Relaxed crystal structures

NaLaOsH6 (F-43m), relaxed in r2SCANh:
{"group": "F-43m", "cell": {"a": 7.322}, "sites": [["Na", "4a", 0, 0, 0], ["La", "4b", 0.5, 0.5, 0.5], ["Os", "4c", 0.25, 0.25, 0.25], ["H", "24g", 0.0161, 0.25, 0.25]]}

LaFeGeH (P4/nmm), relaxed in r2SCAN:
{"group": "P4/nmm", "origin": 2, "cell": {"a": 4.12, "c": 8.061}, "sites": [["La", "2c", 0.25, 0.25, 0.3337], ["Fe", "2a", 0.75, 0.25, 0], ["Ge", "2c", 0.25, 0.25, 0.8291], ["H", "2b", 0.75, 0.25, 0.5]]}

LaRuGeH (P4/nmm), relaxed in r2SCAN:
{"group": "P4/nmm", "origin": 2, "cell": {"a": 4.266, "c": 7.622}, "sites": [["La", "2c", 0.25, 0.25, 0.3287], ["Ru", "2a", 0.75, 0.25, 0], ["Ge", "2c", 0.25, 0.25, 0.8427], ["H", "2b", 0.75, 0.25, 0.5]]}

La2InH2 (I4/mmm), relaxed in r2SCAN:
{"group": "I4/mmm", "cell": {"a": 4.084, "c": 12.867}, "sites": [["La", "4e", 0, 0, 0.3509], ["In", "2a", 0, 0, 0], ["H", "4d", 0, 0.5, 0.25]]}

LaPtTlH2 (P63/mmc), relaxed in r2SCAN:
{"group": "P6_3/mmc", "cell": {"a": 4.812, "c": 8.183}, "sites": [["La", "2a", 0, 0, 0], ["Pt", "2c", "1/3", "2/3", 0.25], ["Tl", "2d", "1/3", "2/3", 0.75], ["H", "4f", "1/3", "2/3", 0.047]]}

LaPtGaH2 (P63/mmc), relaxed in r2SCAN:
{"group": "P6_3/mmc", "cell": {"a": 4.498, "c": 8.307}, "sites": [["La", "2a", 0, 0, 0], ["Pt", "2c", "1/3", "2/3", 0.25], ["Ga", "2d", "1/3", "2/3", 0.75], ["H", "4f", "1/3", "2/3", 0.0466]]}

LaPtInH2 (P63/mmc), relaxed in r2SCAN:
{"group": "P6_3/mmc", "cell": {"a": 4.747, "c": 8.205}, "sites": [["La", "2a", 0, 0, 0], ["Pt", "2c", "1/3", "2/3", 0.25], ["In", "2d", "1/3", "2/3", 0.75], ["H", "4f", "1/3", "2/3", 0.0461]]}

La2GeH2 (I4/mmm), relaxed in r2SCAN:
{"group": "I4/mmm", "cell": {"a": 3.998, "c": 12.02}, "sites": [["La", "4e", 0, 0, 0.3641], ["Ge", "2a", 0, 0, 0], ["H", "4d", 0, 0.5, 0.25]]}
